Relaxed structures: Fd-3m Si(110) on Pna21 CdP2(100)

4 cells of Si(110) on 3 of CdP2(100), with [001] along [010]; the film is strained by +1.0% and −0.5% in the plane and +0.1% along its normal. The learned potential PET-MAD placed the film on the substrate, for up to three pairs of terminations. DFT then relaxed up to 6 Å on each side of the interface, with the rest of the substrate held and the rest of the film rigid, and the same atoms of each slab alone.

The interface (Cd24H8P48Si96), relaxed in r2SCAN+rVV10:
176
Lattice="0 5.4024 0 -15.5102 0 0 0 0 56" pbc="T T F"
P -10.988 2.498 7.068
P -5.818 2.498 7.068
P -0.648 2.498 7.068
Cd -12.715 0.645 7.353
Cd -7.545 0.645 7.353
Cd -2.375 0.645 7.353
P -12.099 3.843 8.36
P -6.929 3.843 8.36
P -1.759 3.843 8.36
P -14.8 1.497 8.512
P -9.63 1.497 8.512
P -4.46 1.497 8.512
P -13.722 3.017 9.618
P -8.552 3.017 9.618
P -3.382 3.017 9.618
Cd -15.496 4.845 9.959
Cd -10.326 4.845 9.959
Cd -5.156 4.845 9.959
Cd -12.922 2.16 11.852
Cd -7.752 2.16 11.852
Cd -2.582 2.16 11.852
P -11.135 0.318 12.187
P -5.965 0.318 12.187
P -0.795 0.318 12.187
P -12.153 4.176 13.311
P -6.983 4.176 13.311
P -1.813 4.176 13.311
P -14.738 1.226 13.435
P -9.568 1.226 13.435
P -4.398 1.226 13.435
P -13.72 5.085 14.559
P -8.55 5.085 14.559
P -3.38 5.085 14.559
Cd -15.507 3.242 14.894
Cd -10.337 3.242 14.894
Cd -5.167 3.242 14.894
Cd -12.922 0.541 16.812
Cd -7.752 0.541 16.812
Cd -2.582 0.541 16.812
P -11.135 2.384 17.147
P -5.965 2.384 17.147
P -0.795 2.384 17.147
P -12.153 3.927 18.27
P -6.983 3.927 18.27
P -1.813 3.927 18.27
P -14.738 1.475 18.395
P -9.568 1.475 18.395
P -4.398 1.475 18.395
P -13.72 3.019 19.518
P -8.55 3.019 19.518
P -3.38 3.019 19.518
Cd -15.507 4.861 19.853
Cd -10.337 4.861 19.853
Cd -5.167 4.861 19.853
Cd -2.555 2.158 21.692
Cd -12.789 2.219 21.844
Cd -7.819 2.194 21.799
P -5.963 0.403 22.003
P -0.809 0.361 22.012
P -11.01 0.329 22.331
P -6.949 4.247 23.124
P -1.898 4.248 23.078
P -14.706 1.173 23.245
P -4.375 1.282 23.213
P -12.113 4.24 23.508
P -9.465 1.327 23.581
P -3.476 5.068 24.359
P -14.076 4.914 24.485
Cd -0.33 3.045 24.634
P -8.28 5.102 24.6
Cd -5.239 3.243 24.679
Cd -10.4 3.374 25.204
Si -7.185 0.506 26.547
Si -3.099 0.478 26.516
Si -12.664 1.858 26.516
Si -14.496 0.424 26.642
Si -5.144 1.728 26.638
Si -1.046 1.663 26.587
Si -10.937 0.364 26.943
Si -9.106 1.802 26.875
Si -3.09 4.366 28.395
Si -1.115 3.016 28.503
Si -5.08 3.062 28.541
Si -14.662 4.345 28.483
Si -7.02 4.439 28.461
Si -12.753 2.97 28.602
Si -10.886 4.338 28.745
Si -8.924 3.112 28.756
Si -14.743 0.304 30.444
Si -3.089 0.319 30.4
Si -6.942 0.34 30.451
Si -12.826 1.661 30.516
Si -5.02 1.711 30.471
Si -1.157 1.694 30.458
Si -10.865 0.395 30.559
Si -8.883 1.656 30.553
Si -12.788 3.042 32.407
Si -8.91 3.042 32.407
Si -5.033 3.042 32.407
Si -1.155 3.042 32.407
Si -14.727 4.386 32.407
Si -10.849 4.386 32.407
Si -6.972 4.386 32.407
Si -3.094 4.386 32.407
Si -14.727 0.341 34.329
Si -10.849 0.341 34.329
Si -6.972 0.341 34.329
Si -3.094 0.341 34.329
Si -12.788 1.685 34.329
Si -8.91 1.685 34.329
Si -5.033 1.685 34.329
Si -1.155 1.685 34.329
Si -12.788 3.042 36.251
Si -8.91 3.042 36.251
Si -5.033 3.042 36.251
Si -1.155 3.042 36.251
Si -14.727 4.386 36.251
Si -10.849 4.386 36.251
Si -6.972 4.386 36.251
Si -3.094 4.386 36.251
Si -14.727 0.341 38.173
Si -10.849 0.341 38.173
Si -6.972 0.341 38.173
Si -3.094 0.341 38.173
Si -12.788 1.685 38.173
Si -8.91 1.685 38.173
Si -5.033 1.685 38.173
Si -1.155 1.685 38.173
Si -12.788 3.042 40.095
Si -8.91 3.042 40.095
Si -5.033 3.042 40.095
Si -1.155 3.042 40.095
Si -14.727 4.386 40.095
Si -10.849 4.386 40.095
Si -6.972 4.386 40.095
Si -3.094 4.386 40.095
Si -14.727 0.341 42.017
Si -10.849 0.341 42.017
Si -6.972 0.341 42.017
Si -3.094 0.341 42.017
Si -12.788 1.685 42.017
Si -8.91 1.685 42.017
Si -5.033 1.685 42.017
Si -1.155 1.685 42.017
Si -12.786 3.046 43.931
Si -8.908 3.046 43.931
Si -5.031 3.046 43.931
Si -1.153 3.046 43.931
Si -14.723 4.387 43.932
Si -10.845 4.387 43.932
Si -6.968 4.387 43.932
Si -3.09 4.387 43.932
Si -14.721 0.349 45.845
Si -10.843 0.349 45.845
Si -6.966 0.349 45.845
Si -3.088 0.349 45.845
Si -12.781 1.688 45.846
Si -8.904 1.688 45.846
Si -5.026 1.688 45.846
Si -1.149 1.688 45.846
Si -12.781 3.062 47.746
Si -8.903 3.062 47.746
Si -5.026 3.062 47.746
Si -1.148 3.062 47.746
Si -14.719 4.384 47.745
Si -10.841 4.384 47.745
Si -6.963 4.384 47.745
Si -3.086 4.384 47.745
H -12.776 2.188 48.959
H -8.899 2.188 48.959
H -5.021 2.188 48.959
H -1.144 2.188 48.959
H -14.719 5.256 48.959
H -10.841 5.256 48.959
H -6.963 5.256 48.959
H -3.086 5.256 48.959

The strained slab of Fd-3m Si(110) alone (H8Si96), relaxed in r2SCAN+rVV10:
104
Lattice="0 5.4024 0 -15.5102 0 0 0 0 35.84" pbc="T T F"
Si -12.768 1.869 6.663
Si -8.89 1.87 6.663
Si -5.012 1.87 6.663
Si -1.135 1.87 6.662
Si -14.707 0.76 7.357
Si -10.829 0.761 7.357
Si -6.951 0.761 7.357
Si -3.074 0.761 7.356
Si -12.767 3.041 8.731
Si -8.89 3.041 8.731
Si -5.012 3.041 8.73
Si -1.135 3.041 8.73
Si -14.706 4.367 8.798
Si -10.829 4.368 8.799
Si -6.951 4.368 8.798
Si -3.073 4.368 8.798
Si -14.706 0.376 10.709
Si -10.829 0.377 10.71
Si -6.949 0.377 10.71
Si -3.072 0.376 10.709
Si -12.768 1.725 10.69
Si -8.889 1.725 10.691
Si -5.011 1.726 10.69
Si -1.134 1.726 10.69
Si -12.766 3.067 12.629
Si -8.889 3.067 12.629
Si -5.011 3.067 12.629
Si -1.133 3.067 12.629
Si -14.705 4.411 12.629
Si -10.827 4.411 12.629
Si -6.95 4.411 12.629
Si -3.072 4.411 12.629
Si -14.705 0.365 14.551
Si -10.827 0.365 14.551
Si -6.95 0.365 14.551
Si -3.072 0.365 14.551
Si -12.766 1.71 14.551
Si -8.889 1.71 14.551
Si -5.011 1.71 14.551
Si -1.133 1.71 14.551
Si -12.766 3.067 16.473
Si -8.889 3.067 16.473
Si -5.011 3.067 16.473
Si -1.133 3.067 16.473
Si -14.705 4.411 16.473
Si -10.827 4.411 16.473
Si -6.95 4.411 16.473
Si -3.072 4.411 16.473
Si -14.705 0.365 18.395
Si -10.827 0.365 18.395
Si -6.95 0.365 18.395
Si -3.072 0.365 18.395
Si -12.766 1.71 18.395
Si -8.889 1.71 18.395
Si -5.011 1.71 18.395
Si -1.133 1.71 18.395
Si -12.766 3.067 20.317
Si -8.889 3.067 20.317
Si -5.011 3.067 20.317
Si -1.133 3.067 20.317
Si -14.705 4.411 20.317
Si -10.827 4.411 20.317
Si -6.95 4.411 20.317
Si -3.072 4.411 20.317
Si -14.705 0.365 22.239
Si -10.827 0.365 22.239
Si -6.95 0.365 22.239
Si -3.072 0.365 22.239
Si -12.766 1.71 22.239
Si -8.889 1.71 22.239
Si -5.011 1.71 22.239
Si -1.133 1.71 22.239
Si -12.764 3.071 24.152
Si -8.886 3.071 24.152
Si -5.009 3.071 24.152
Si -1.131 3.071 24.152
Si -14.701 4.412 24.154
Si -10.823 4.412 24.154
Si -6.946 4.412 24.154
Si -3.068 4.412 24.154
Si -14.699 0.374 26.066
Si -10.822 0.374 26.066
Si -6.944 0.374 26.066
Si -3.066 0.374 26.066
Si -12.76 1.713 26.068
Si -8.882 1.713 26.068
Si -5.004 1.713 26.068
Si -1.127 1.713 26.068
Si -12.759 3.086 27.968
Si -8.881 3.086 27.968
Si -5.004 3.086 27.968
Si -1.126 3.086 27.968
Si -14.697 4.409 27.966
Si -10.819 4.409 27.966
Si -6.942 4.409 27.966
Si -3.064 4.409 27.966
H -12.755 2.213 29.181
H -8.877 2.213 29.181
H -4.999 2.213 29.181
H -1.122 2.213 29.181
H -14.697 5.28 29.18
H -10.819 5.28 29.18
H -6.942 5.28 29.18
H -3.064 5.28 29.18
